Relaxed structures from a DFT study of an O vacancy near the interface of orthorhombic Hf0.5Zr0.5O2(100) on amorphous SiO2

They can include metastable forms and reference structures, such as a clean host or a free molecule. Learned potentials proposed many of the starting structures, and made any amorphous part.

A periodic cell (Hf25O173Si37Zr25, charge +1, net moment 1 μB), relaxed in HSE06:
260
Lattice="11.3069 0 0 0.0483 11.343 0 0 0 25.8547" pbc="T T T"
O 9.719 7.973 0.034
O 2.917 6.006 0.126
O 11.244 10.237 0.069
O 6.774 1.062 0.158
O 4.985 7.649 0.245
O 9.344 1.871 0.272
O 0.392 6.787 0.307
O 7.302 8.852 0.286
O 4.944 4.147 0.396
O 2.496 10.934 0.416
Zr 2.431 1.831 0.991
Zr 9.144 4.115 0.954
Hf 1.133 4.992 0.987
Hf 3.597 9.302 1.088
Zr 11.32 8.578 1.226
Zr 4.665 5.84 1.303
Zr 6.858 10.702 1.29
Hf 10.48 0.596 1.447
Hf 5.94 2.783 1.35
Hf 8.25 7.39 1.419
O 4.268 1.628 1.802
O 8.812 10.748 1.764
O 10.938 3.717 1.855
O 6.604 6.213 1.885
O 1.891 8.463 1.898
O 7.698 3.33 2.425
O 5.339 10.089 2.411
O 0.943 1.088 2.471
O 2.032 3.394 2.469
O 3.18 5.58 2.626
O 8.903 5.607 2.6
O 9.92 7.929 2.578
O 6.499 1.024 2.746
O 4.178 7.908 2.679
O 11.046 10.228 2.706
O 0.71 6.17 2.935
O 5.299 4.067 2.992
O 7.508 8.689 2.982
O 3.038 10.752 3.049
O 9.806 1.637 3.104
Zr 4.615 0.517 3.627
Zr 0.265 2.849 3.63
Zr 2.437 7.33 3.626
Zr 7.07 5.121 3.655
Zr 9.281 9.696 3.735
Hf 7.966 1.817 4.026
Hf 3.443 4.081 4.015
Hf 10.314 6.303 4.031
Hf 5.673 8.593 3.975
Hf 1.274 10.883 3.995
O 3.535 2 4.477
O 10.364 4.252 4.536
O 5.853 6.54 4.491
O 1.28 8.799 4.518
O 8.127 11.113 4.542
O 0.529 1.284 5.034
O 5.088 10.348 5.032
O 7.318 3.564 5.059
O 2.779 5.817 5.113
O 9.591 8.097 5.069
O 1.7 3.555 5.241
O 8.488 5.831 5.234
O 6.213 1.3 5.347
O 3.971 8.083 5.284
O 10.737 10.379 5.285
O 4.71 4.274 5.715
O 0.213 6.542 5.72
O 6.99 8.834 5.679
O 2.498 11.101 5.726
O 9.195 2.037 5.759
Zr 2.323 1.806 6.289
Zr 9.121 4.087 6.305
Zr 4.59 6.345 6.287
Zr 0.092 8.633 6.277
Zr 6.869 10.893 6.292
Hf 10.379 0.638 6.615
Hf 8.134 7.434 6.599
Hf 3.665 9.687 6.619
Hf 5.87 2.887 6.667
Hf 1.379 5.139 6.66
O 6.432 6.263 7.131
O 4.148 1.765 7.198
O 10.96 4 7.18
O 1.932 8.588 7.154
O 8.687 10.857 7.195
O 0.834 1.147 7.594
O 9.902 7.971 7.65
O 7.633 3.451 7.725
O 3.154 5.679 7.696
O 5.414 10.252 7.651
O 8.779 5.704 7.849
O 11.045 10.226 7.837
O 2.006 3.407 7.945
O 4.275 8.002 7.896
O 6.534 1.176 7.996
O 0.77 6.288 8.346
O 7.528 8.593 8.34
O 9.785 1.774 8.432
O 5.253 3.982 8.428
O 3.084 10.844 8.384
Zr 0.193 2.896 8.948
Zr 6.941 5.238 8.917
Zr 2.51 7.442 8.886
Zr 9.234 9.752 8.887
Zr 4.755 0.655 8.958
Hf 1.234 10.825 9.146
Hf 10.217 6.431 9.177
Hf 5.711 8.723 9.298
Hf 7.944 1.945 9.356
Hf 3.436 4.054 9.362
O 5.708 6.631 9.712
O 1.226 8.776 9.674
O 10.318 4.372 9.821
O 3.563 1.985 10.018
O 8.327 11.298 10.005
O 0.678 1.224 10.092
O 9.606 8.171 10.237
O 5.21 10.498 10.231
O 2.752 5.849 10.271
O 7.314 3.725 10.417
O 8.416 5.993 10.402
O 10.728 10.393 10.373
O 1.615 3.565 10.62
O 3.901 8.236 10.608
O 6.22 1.476 10.657
O 11.324 6.576 11.013
O 7.021 8.977 10.969
O 4.677 4.326 11.073
O 2.27 10.834 11.145
O 9.17 2.233 11.152
Zr 0.124 8.677 11.433
Zr 2.19 1.547 11.503
Zr 9.053 4.3 11.482
Zr 4.465 6.433 11.472
Hf 9.96 0.424 11.662
Zr 6.735 10.982 11.692
Hf 1.248 5.291 11.844
Hf 8.22 7.575 11.827
Hf 5.918 3.058 12.116
O 6.389 6.414 12.182
O 1.783 8.25 12.347
Hf 3.306 9.507 12.388
O 10.881 4.018 12.481
O 0.269 1.496 12.583
O 8.453 11.132 12.621
O 3.003 5.849 12.857
O 9.863 8.224 12.875
O 3.428 0.955 12.997
O 8.79 5.826 12.986
O 10.975 10.362 12.965
O 5.146 10.384 13.091
O 6.054 1.267 13.155
O 1.917 3.283 13.234
O 7.462 3.829 13.249
O 4.615 7.75 13.243
Si 0.304 2.895 13.354
O 4.536 3.402 13.586
Si 6.115 7.264 13.603
O 7.307 8.301 13.572
Si 4.766 0.494 13.788
O 0.794 5.829 13.784
Si 10.318 9.307 13.996
Si 7.828 5.183 14.14
Si 2.259 6.112 14.347
O 2.644 9.835 14.297
Si 3.163 3.499 14.375
O 6.508 6.04 14.637
O 11.1 2.734 14.827
O 0.219 8.682 14.843
O 2.892 4.87 15.178
Si 1.773 8.886 15.239
O 9.223 9.66 15.159
O 2.445 7.411 15.282
O 4.693 0.594 15.42
O 2.827 2.333 15.46
O 8.732 5.054 15.483
O 0.29 0.306 16.006
Si 11.083 1.842 16.146
Si 4.027 1.752 16.363
O 9.523 1.676 16.495
O 5.05 3.005 16.551
O 9.497 7.417 16.613
Si 9.009 8.947 16.574
Si 9.396 5.78 16.767
O 1.513 9.475 16.794
O 10.8 5.059 17.125
O 7.517 9.125 17.197
Si 0.458 10.593 17.214
O 0.559 2.672 17.282
O 7.466 2.88 17.439
O 10.038 9.968 17.65
Si 8.774 2.096 17.85
Si 5.99 3.374 17.797
O 3.541 1.347 17.868
Si 11.1 3.816 18.139
O 8.565 5.473 18.095
O 6.017 4.94 18.17
O 0.698 0.103 18.542
O 8.399 0.694 18.584
O 9.769 3.042 18.706
Si 6.958 8.794 18.725
Si 7.236 5.673 18.951
O 7.033 7.245 18.986
O 5.515 2.521 19.074
Si 9.144 10.687 19.066
O 5.477 9.158 19.25
Si 4.135 1.734 19.351
O 0.68 4.281 19.372
O 8.09 9.606 19.575
O 1.342 6.834 19.684
O 0.829 9.363 19.872
O 4.476 0.369 20.113
Si 0.475 10.903 20.058
O 10.178 10.989 20.233
O 3.276 2.612 20.421
O 7.441 5.109 20.434
Si 1.209 5.383 20.399
O 3.18 8.589 20.526
Si 1.629 8.162 20.558
Si 4.768 8.772 20.688
O 2.684 5.05 20.923
O 1.147 0.366 21.205
O 5.128 4.256 21.238
O 5.371 7.442 21.372
Si 3.6 3.853 21.457
Si 4.738 0.139 21.698
Si 6.613 4.607 21.729
O 0.233 5.507 21.683
O 5.12 9.917 21.77
O 0.957 7.982 22.019
O 5.943 1.045 22.261
Si 7.437 1.686 22.327
O 7.353 3.298 22.288
O 3.402 0.463 22.504
Si 1.816 0.632 22.657
Si 0.453 6.647 22.825
O 6.52 5.731 22.885
Si 5.544 7.02 22.935
O 3.386 3.663 23.054
O 1.443 2.105 23.194
O 4.132 6.733 23.636
O 10.415 6.757 23.696
O 1.325 10.884 23.723
O 8.132 1.361 23.768
O 1.665 6.313 23.81
O 6.259 8.202 23.792
Si 2.537 2.854 24.182
Si 2.875 6.982 24.666
O 3.345 1.75 25.015
O 2.72 8.501 25.182
Si 7.968 1.891 25.271
Si 10.225 6.439 25.294
Si 5.928 8.676 25.285
Si 1.19 11.075 25.31
O 1.888 3.582 25.525
O 7.487 3.393 25.631
O 10.72 4.805 25.554
O 5.254 10.101 25.651
O 0.625 1.2 25.801
O 8.674 5.891 25.843

A periodic cell (Hf25O173Si37Zr25), relaxed in HSE06:
260
Lattice="11.3069 0 0 0.0483 11.343 0 0 0 25.8547" pbc="T T T"
O 9.719 7.948 0.009
O 11.25 10.214 0.039
O 6.794 1.02 0.091
O 9.35 1.833 0.224
O 2.91 5.962 0.16
O 4.991 7.608 0.241
O 7.302 8.813 0.247
O 0.381 6.758 0.304
O 4.969 4.125 0.365
O 2.504 10.892 0.378
Zr 9.137 4.08 0.92
Zr 2.432 1.81 0.969
Hf 1.118 4.959 0.973
Hf 3.599 9.248 1.034
Zr 11.317 8.561 1.203
Zr 6.856 10.669 1.244
Hf 5.957 2.746 1.303
Zr 4.674 5.796 1.304
Hf 10.48 0.574 1.421
Hf 8.253 7.366 1.4
O 8.81 10.718 1.73
O 4.275 1.612 1.768
O 10.923 3.686 1.838
O 6.61 6.193 1.868
O 1.887 8.443 1.873
O 7.697 3.31 2.385
O 5.336 10.077 2.376
O 0.938 1.074 2.454
O 2.028 3.384 2.452
O 3.203 5.57 2.647
O 8.903 5.588 2.584
O 9.921 7.912 2.56
O 6.507 1.005 2.704
O 4.171 7.903 2.661
O 11.043 10.211 2.685
O 0.713 6.145 2.928
O 5.301 4.047 2.96
O 7.504 8.673 2.954
O 3.032 10.758 3.043
O 9.798 1.613 3.079
Zr 4.615 0.506 3.597
Zr 0.263 2.834 3.614
Zr 7.066 5.107 3.638
Zr 2.436 7.317 3.614
Zr 9.276 9.682 3.715
Hf 7.963 1.799 4.002
Hf 3.445 4.067 4.013
Hf 10.312 6.288 4.017
Hf 5.668 8.585 3.953
Hf 1.27 10.872 3.981
O 3.535 1.986 4.46
O 10.364 4.236 4.521
O 5.852 6.531 4.467
O 1.274 8.788 4.5
O 8.119 11.098 4.518
O 0.522 1.275 5.02
O 7.317 3.549 5.032
O 5.082 10.34 5.011
O 2.769 5.811 5.112
O 9.584 8.087 5.05
O 1.7 3.543 5.234
O 8.488 5.817 5.222
O 6.211 1.29 5.324
O 3.967 8.076 5.265
O 10.73 10.37 5.272
O 9.19 2.025 5.737
O 4.713 4.269 5.696
O 0.203 6.534 5.709
O 6.985 8.825 5.659
O 2.484 11.092 5.717
Zr 2.314 1.794 6.281
Zr 9.115 4.076 6.294
Zr 4.581 6.344 6.28
Zr 0.083 8.627 6.268
Zr 6.862 10.884 6.278
Hf 10.372 0.631 6.607
Hf 8.13 7.427 6.589
Hf 3.658 9.681 6.608
Hf 5.865 2.878 6.655
Hf 1.371 5.136 6.657
O 6.428 6.258 7.111
O 1.924 8.582 7.138
O 4.137 1.764 7.183
O 10.947 3.999 7.171
O 8.68 10.854 7.176
O 0.826 1.147 7.588
O 9.896 7.97 7.639
O 5.406 10.251 7.638
O 7.624 3.45 7.705
O 3.147 5.676 7.686
O 8.774 5.703 7.846
O 11.036 10.229 7.832
O 1.984 3.41 7.948
O 4.268 7.998 7.873
O 6.52 1.177 7.979
O 0.757 6.29 8.336
O 7.522 8.592 8.317
O 9.772 1.784 8.411
O 5.243 3.979 8.411
O 3.071 10.842 8.369
Zr 0.175 2.897 8.95
Zr 6.934 5.24 8.91
Zr 2.497 7.45 8.884
Zr 9.223 9.755 8.884
Zr 4.739 0.661 8.958
Hf 10.211 6.438 9.184
Hf 1.226 10.833 9.154
Hf 7.931 1.946 9.349
Hf 5.705 8.724 9.285
Hf 3.424 4.057 9.354
O 5.702 6.633 9.686
O 1.215 8.785 9.671
O 10.325 4.38 9.834
O 3.541 1.99 10.001
O 8.311 11.304 9.973
O 0.647 1.234 10.097
O 9.601 8.18 10.235
O 5.183 10.495 10.227
O 2.725 5.849 10.255
O 7.303 3.732 10.405
O 8.412 5.998 10.401
O 10.717 10.4 10.37
O 6.198 1.482 10.632
O 3.889 8.23 10.56
O 1.611 3.561 10.65
O 7.023 8.99 10.939
O 4.663 4.343 11.043
O 11.309 6.581 11.022
O 9.162 2.244 11.133
O 2.274 10.871 11.133
Zr 4.441 6.439 11.45
Zr 2.166 1.577 11.522
Zr 9.037 4.307 11.493
Zr 0.109 8.693 11.461
Hf 9.968 0.438 11.663
Zr 6.722 10.995 11.683
Hf 8.223 7.591 11.837
Hf 1.212 5.283 11.87
Hf 5.895 3.084 12.108
O 6.369 6.428 12.155
O 1.791 8.283 12.32
Hf 3.324 9.529 12.358
O 10.841 4.016 12.539
O 0.262 1.514 12.595
O 8.434 11.168 12.593
O 2.977 5.869 12.834
O 9.866 8.233 12.901
O 3.439 1.036 12.993
O 8.767 5.842 12.988
O 10.934 10.373 12.956
O 6.058 1.312 13.133
O 5.142 10.441 13.089
O 7.438 3.853 13.227
O 4.6 7.782 13.195
O 1.844 3.31 13.33
Si 0.236 2.88 13.438
O 7.274 8.333 13.527
O 4.502 3.469 13.56
Si 6.095 7.285 13.572
Si 4.771 0.555 13.791
O 0.778 5.891 13.783
Si 10.294 9.336 14.041
Si 7.801 5.197 14.144
O 2.678 9.903 14.222
Si 2.249 6.184 14.332
Si 3.148 3.565 14.396
O 6.479 6.067 14.612
O 10.893 2.628 14.852
O 0.262 8.792 14.855
O 2.89 4.953 15.174
O 2.475 7.497 15.225
Si 1.828 8.991 15.232
O 9.164 9.675 15.156
O 4.761 0.721 15.416
O 2.885 2.423 15.511
O 8.678 5.021 15.488
O 0.287 0.33 16.041
Si 10.98 1.8 16.242
Si 4.124 1.882 16.385
O 9.425 7.42 16.421
O 5.108 3.178 16.571
Si 9.372 5.838 16.717
Si 9.158 9.006 16.652
O 9.476 1.599 16.797
O 1.726 9.617 16.752
O 10.793 5.133 17.055
O 0.523 2.733 17.248
Si 0.47 10.538 17.213
O 10.405 9.689 17.433
O 7.515 3.134 17.481
O 7.78 9.247 17.522
Si 6.031 3.634 17.822
O 3.665 1.429 17.878
Si 8.735 2.282 18.061
Si 11.135 3.926 18.093
O 8.588 5.652 18.096
O 6.065 5.22 18.204
O 0.604 0.051 18.585
O 9.814 3.258 18.774
Si 7.325 5.893 19.032
Si 7.106 9.012 19.009
O 8.167 1.174 19.073
O 5.514 2.776 19.086
O 0.806 4.397 19.258
O 5.482 9.07 19.258
Si 4.222 1.85 19.359
O 7.376 7.463 19.38
O 1.32 6.936 19.697
O 7.747 10.113 20.03
O 4.669 0.51 20.12
O 0.536 9.394 20.097
Si 0.251 10.969 20.097
Si 8.403 0.213 20.358
O 3.267 2.649 20.414
O 7.474 5.085 20.412
Si 1.261 5.46 20.353
O 3.087 8.727 20.46
O 10.036 11.291 20.503
Si 1.543 8.262 20.596
Si 4.692 8.759 20.661
O 2.733 5.122 20.898
O 1.111 0.399 21.165
O 5.135 4.223 21.29
O 5.21 7.4 21.384
Si 3.589 3.883 21.451
O 0.272 5.498 21.642
Si 4.735 0.142 21.7
Si 6.661 4.508 21.676
O 5.047 9.907 21.744
O 7.399 3.118 22.055
O 1.05 7.945 22.108
Si 7.454 1.496 22.228
O 3.368 0.498 22.436
O 5.933 0.955 22.404
Si 1.778 0.635 22.6
O 6.56 5.659 22.826
Si 0.49 6.594 22.825
Si 5.529 6.918 22.904
O 3.327 3.676 23.04
O 1.403 2.09 23.197
O 8.2 1.326 23.685
O 4.163 6.586 23.683
O 10.436 6.71 23.679
O 1.329 10.875 23.688
O 1.668 6.2 23.838
O 6.242 8.114 23.761
Si 2.508 2.836 24.16
Si 2.886 6.892 24.663
O 3.335 1.74 24.992
O 2.738 8.425 25.146
Si 7.989 1.847 25.19
Si 5.927 8.618 25.246
Si 10.226 6.41 25.274
Si 1.197 11.054 25.273
O 1.874 3.552 25.523
O 10.717 4.773 25.537
O 7.503 3.349 25.567
O 5.254 10.048 25.605
O 0.632 1.172 25.788
O 8.674 5.864 25.824
